Relaxed structures from a DFT study of these cases:
- an antiparallel bilayer of HfS2 in AbC AcB stacking; at -2% biaxial strain, sites lettered from the bottom, anions in capitals
- an antiparallel bilayer of HfS2 midway between AbC AcB and AbC BaC stacking; at -2% biaxial strain, sites lettered from the bottom, anions in capitals
- an antiparallel bilayer of HfS2 in AbC CbA stacking; at -2% biaxial strain, sites lettered from the bottom, anions in capitals
- an antiparallel bilayer of HfS2 sliding from AbC AcB to AbC BaC stacking; at -2% biaxial strain, sites lettered from the bottom, anions in capitals
- an antiparallel bilayer of HfS2 with its upper layer shifted 1/6 of the cell's long diagonal from AbC CbA stacking; at -2% biaxial strain, sites lettered from the bottom, anions in capitals
- an antiparallel bilayer of HfS2 with its upper layer shifted 5/12 of the cell's long diagonal from AbC CbA stacking; at -2% biaxial strain, sites lettered from the bottom, anions in capitals

They can include metastable forms, forms that only their symmetry keeps from distorting, and reference structures, such as a clean host or a free molecule. Many lattices were held, and may come from another functional.

A free-standing sheet (1 Hf and 2 S atoms), relaxed in r2SCAN+rVV10:
3
Lattice="3.0783 -1.7773 0 3.0783 1.7773 0 0 0 17" pbc="T T F"
S 0 0 7.03
Hf 2.052 0 8.5
S 4.104 0 9.97

A free-standing sheet (2 Hf and 4 S atoms), relaxed in r2SCAN+rVV10:
6
Lattice="3.0783 -1.7773 0 3.0783 1.7773 0 0 0 24" pbc="T T F"
S 0 0 7.272
Hf 2.052 0 8.742
S 4.104 0 10.212
S 4.104 0 13.788
Hf 2.052 0 15.258
S 0 0 16.728

A free-standing sheet (2 Hf and 4 S atoms), relaxed in r2SCAN+rVV10 with the layers' lateral shift held:
6
Lattice="3.0783 -1.7773 0 3.0783 1.7773 0 0 0 24" pbc="T T F"
S 0.001 0 7.386
Hf 2.054 0 8.857
S 4.102 0 10.326
S 5.133 0 13.674
Hf 3.076 0 15.143
S 1.025 0 16.614

A free-standing sheet (2 Hf and 4 S atoms), relaxed in r2SCAN+rVV10:
6
Lattice="3.0783 -1.7773 0 3.0783 1.7773 0 0 0 24" pbc="T T F"
S 0 0 7.513
Hf 2.052 0 8.984
S 4.104 0 10.454
S 0 0 13.546
Hf 4.104 0 15.016
S 2.052 0 16.487

A free-standing sheet (2 Hf and 4 S atoms), relaxed in r2SCAN+rVV10 with the layers' lateral shift held:
6
Lattice="3.0783 -1.7773 0 3.0783 1.7773 0 0 0 24" pbc="T T F"
S 6.156 0 7.494
Hf 2.052 0 8.964
S 4.105 0 10.435
S 0.512 0 13.565
Hf 4.618 0 15.036
S 2.566 0 16.506

A free-standing sheet (2 Hf and 4 S atoms), relaxed in r2SCAN+rVV10 with the layers' lateral shift held:
6
Lattice="3.0783 -1.7773 0 3.0783 1.7773 0 0 0 24" pbc="T T F"
S 0 0 7.48
Hf 2.052 0 8.95
S 4.104 0 10.421
S 1.026 0 13.579
Hf 5.131 0 15.05
S 3.078 0 16.52

A free-standing sheet (1 Hf and 2 S atoms), relaxed in r2SCAN+rVV10:
3
Lattice="3.0568 -1.7773 0 3.0568 1.7773 0 0 0 17" pbc="T T F"
S 6.11 0 7.024
Hf 2.038 0 8.5
S 4.079 0 9.976

A free-standing sheet (1 Hf and 2 S atoms), relaxed in r2SCAN+rVV10:
3
Lattice="3.0999 -1.7773 0 3.0999 1.7773 0 0 0 17" pbc="T T F"
S 0.003 0 7.035
Hf 2.067 0 8.5
S 4.13 0 9.965

A free-standing sheet (1 Hf and 2 S atoms), relaxed in rev-vdW-DF2:
3
Lattice="3.0698 -1.7724 0 3.0698 1.7724 0 0 0 17" pbc="T T F"
S 0 0 7.014
Hf 2.047 0 8.5
S 4.093 0 9.986

A free-standing sheet (2 Hf and 4 S atoms), relaxed in rev-vdW-DF2:
6
Lattice="3.0698 -1.7724 0 3.0698 1.7724 0 0 0 24" pbc="T T F"
S 0 0 7.294
Hf 2.047 0 8.781
S 4.093 0 10.267
S 4.093 0 13.733
Hf 2.047 0 15.219
S 0 0 16.706

A free-standing sheet (2 Hf and 4 S atoms), relaxed in rev-vdW-DF2 with the layers' lateral shift held:
6
Lattice="3.0698 -1.7724 0 3.0698 1.7724 0 0 0 24" pbc="T T F"
S 0.001 0 7.393
Hf 2.049 0 8.88
S 4.09 0 10.366
S 5.12 0 13.633
Hf 3.067 0 15.12
S 1.023 0 16.607

A free-standing sheet (2 Hf and 4 S atoms), relaxed in rev-vdW-DF2:
6
Lattice="3.0698 -1.7724 0 3.0698 1.7724 0 0 0 24" pbc="T T F"
S 0 0 7.521
Hf 2.047 0 9.008
S 4.093 0 10.496
S 0 0 13.504
Hf 4.093 0 14.992
S 2.047 0 16.479

A free-standing sheet (2 Hf and 4 S atoms), relaxed in rev-vdW-DF2 with the layers' lateral shift held:
6
Lattice="3.0698 -1.7724 0 3.0698 1.7724 0 0 0 24" pbc="T T F"
S 6.139 0 7.497
Hf 2.046 0 8.984
S 4.094 0 10.471
S 0.51 0 13.528
Hf 4.606 0 15.017
S 2.559 0 16.503

A free-standing sheet (2 Hf and 4 S atoms), relaxed in rev-vdW-DF2 with the layers' lateral shift held:
6
Lattice="3.0698 -1.7724 0 3.0698 1.7724 0 0 0 24" pbc="T T F"
S 0 0 7.482
Hf 2.047 0 8.968
S 4.093 0 10.456
S 1.023 0 13.544
Hf 5.116 0 15.032
S 3.07 0 16.518

A free-standing sheet (1 Hf and 2 S atoms), relaxed in rev-vdW-DF2:
3
Lattice="3.0483 -1.7724 0 3.0483 1.7724 0 0 0 17" pbc="T T F"
S 6.093 0 7.008
Hf 2.032 0 8.5
S 4.068 0 9.992

A free-standing sheet (1 Hf and 2 S atoms), relaxed in rev-vdW-DF2:
3
Lattice="3.0913 -1.7724 0 3.0913 1.7724 0 0 0 17" pbc="T T F"
S 0.003 0 7.019
Hf 2.061 0 8.5
S 4.119 0 9.981

A free-standing sheet (1 Hf and 2 S atoms), relaxed in optB86b-vdW:
3
Lattice="3.0659 -1.7701 0 3.0659 1.7701 0 0 0 17" pbc="T T F"
S 0 0 7.012
Hf 2.044 0 8.5
S 4.088 0 9.988

A free-standing sheet (2 Hf and 4 S atoms), relaxed in optB86b-vdW:
6
Lattice="3.0659 -1.7701 0 3.0659 1.7701 0 0 0 24" pbc="T T F"
S 0 0 7.288
Hf 2.044 0 8.777
S 4.088 0 10.265
S 4.088 0 13.735
Hf 2.044 0 15.223
S 0 0 16.712

A free-standing sheet (2 Hf and 4 S atoms), relaxed in optB86b-vdW with the layers' lateral shift held:
6
Lattice="3.0659 -1.7701 0 3.0659 1.7701 0 0 0 24" pbc="T T F"
S 0.001 0 7.386
Hf 2.046 0 8.875
S 4.085 0 10.364
S 5.113 0 13.636
Hf 3.064 0 15.125
S 1.021 0 16.614

A free-standing sheet (2 Hf and 4 S atoms), relaxed in optB86b-vdW:
6
Lattice="3.0659 -1.7701 0 3.0659 1.7701 0 0 0 24" pbc="T T F"
S 0 0 7.513
Hf 2.044 0 9.002
S 4.088 0 10.491
S 0 0 13.509
Hf 4.088 0 14.999
S 2.044 0 16.487

A free-standing sheet (2 Hf and 4 S atoms), relaxed in optB86b-vdW with the layers' lateral shift held:
6
Lattice="3.0659 -1.7701 0 3.0659 1.7701 0 0 0 24" pbc="T T F"
S 6.131 0 7.489
Hf 2.044 0 8.978
S 4.089 0 10.467
S 0.51 0 13.532
Hf 4.6 0 15.022
S 2.555 0 16.511

A free-standing sheet (2 Hf and 4 S atoms), relaxed in optB86b-vdW with the layers' lateral shift held:
6
Lattice="3.0659 -1.7701 0 3.0659 1.7701 0 0 0 24" pbc="T T F"
S 0 0 7.474
Hf 2.044 0 8.963
S 4.088 0 10.452
S 1.022 0 13.548
Hf 5.11 0 15.037
S 3.066 0 16.526

A free-standing sheet (1 Hf and 2 S atoms), relaxed in optB86b-vdW:
3
Lattice="3.0445 -1.7701 0 3.0445 1.7701 0 0 0 17" pbc="T T F"
S 6.086 0 7.006
Hf 2.03 0 8.5
S 4.063 0 9.994

A free-standing sheet (1 Hf and 2 S atoms), relaxed in optB86b-vdW:
3
Lattice="3.0874 -1.7701 0 3.0874 1.7701 0 0 0 17" pbc="T T F"
S 0.003 0 7.017
Hf 2.058 0 8.5
S 4.113 0 9.983

A free-standing sheet (1 Hf and 2 S atoms), relaxed in LDA:
3
Lattice="3.0251 -1.7465 0 3.0251 1.7465 0 0 0 17" pbc="T T F"
S 0 0 7.024
Hf 2.017 0 8.5
S 4.033 0 9.976

A free-standing sheet (2 Hf and 4 S atoms), relaxed in LDA:
6
Lattice="3.0251 -1.7465 0 3.0251 1.7465 0 0 0 24" pbc="T T F"
S 0 0 7.376
Hf 2.017 0 8.852
S 4.033 0 10.329
S 4.033 0 13.671
Hf 2.017 0 15.148
S 0 0 16.624

A free-standing sheet (2 Hf and 4 S atoms), relaxed in LDA with the layers' lateral shift held:
6
Lattice="3.0251 -1.7465 0 3.0251 1.7465 0 0 0 24" pbc="T T F"
S 0 0 7.475
Hf 2.018 0 8.952
S 4.032 0 10.429
S 5.044 0 13.571
Hf 3.023 0 15.049
S 1.008 0 16.525

A free-standing sheet (2 Hf and 4 S atoms), relaxed in LDA:
6
Lattice="3.0251 -1.7465 0 3.0251 1.7465 0 0 0 24" pbc="T T F"
S 0 0 7.606
Hf 2.017 0 9.083
S 4.033 0 10.562
S 0 0 13.438
Hf 4.033 0 14.918
S 2.017 0 16.393

A free-standing sheet (2 Hf and 4 S atoms), relaxed in LDA with the layers' lateral shift held:
6
Lattice="3.0251 -1.7465 0 3.0251 1.7465 0 0 0 24" pbc="T T F"
S 0 0 7.584
Hf 2.017 0 9.061
S 4.034 0 10.539
S 0.503 0 13.46
Hf 4.539 0 14.94
S 2.521 0 16.416

A free-standing sheet (2 Hf and 4 S atoms), relaxed in LDA with the layers' lateral shift held:
6
Lattice="3.0251 -1.7465 0 3.0251 1.7465 0 0 0 24" pbc="T T F"
S 0 0 7.568
Hf 2.017 0 9.044
S 4.033 0 10.523
S 1.008 0 13.477
Hf 5.042 0 14.956
S 3.025 0 16.432

A free-standing sheet (1 Hf and 2 S atoms), relaxed in LDA:
3
Lattice="3.0039 -1.7465 0 3.0039 1.7465 0 0 0 17" pbc="T T F"
S 6.004 0 7.018
Hf 2.003 0 8.5
S 4.009 0 9.982

A free-standing sheet (1 Hf and 2 S atoms), relaxed in LDA:
3
Lattice="3.0462 -1.7465 0 3.0462 1.7465 0 0 0 17" pbc="T T F"
S 0.003 0 7.03
Hf 2.031 0 8.5
S 4.058 0 9.97

A free-standing sheet (2 Hf and 4 S atoms), relaxed in r2SCAN+rVV10 with the layers' lateral shift held:
6
Lattice="3.0783 -1.7773 0 3.0783 1.7773 0 0 0 24" pbc="T T F"
S 3.078 1.776 7.434
Hf 2.052 -0.002 8.905
S 4.104 0.003 10.375
S 1.026 0.441 13.625
Hf 5.131 0.446 15.095
S 3.078 0.446 16.566
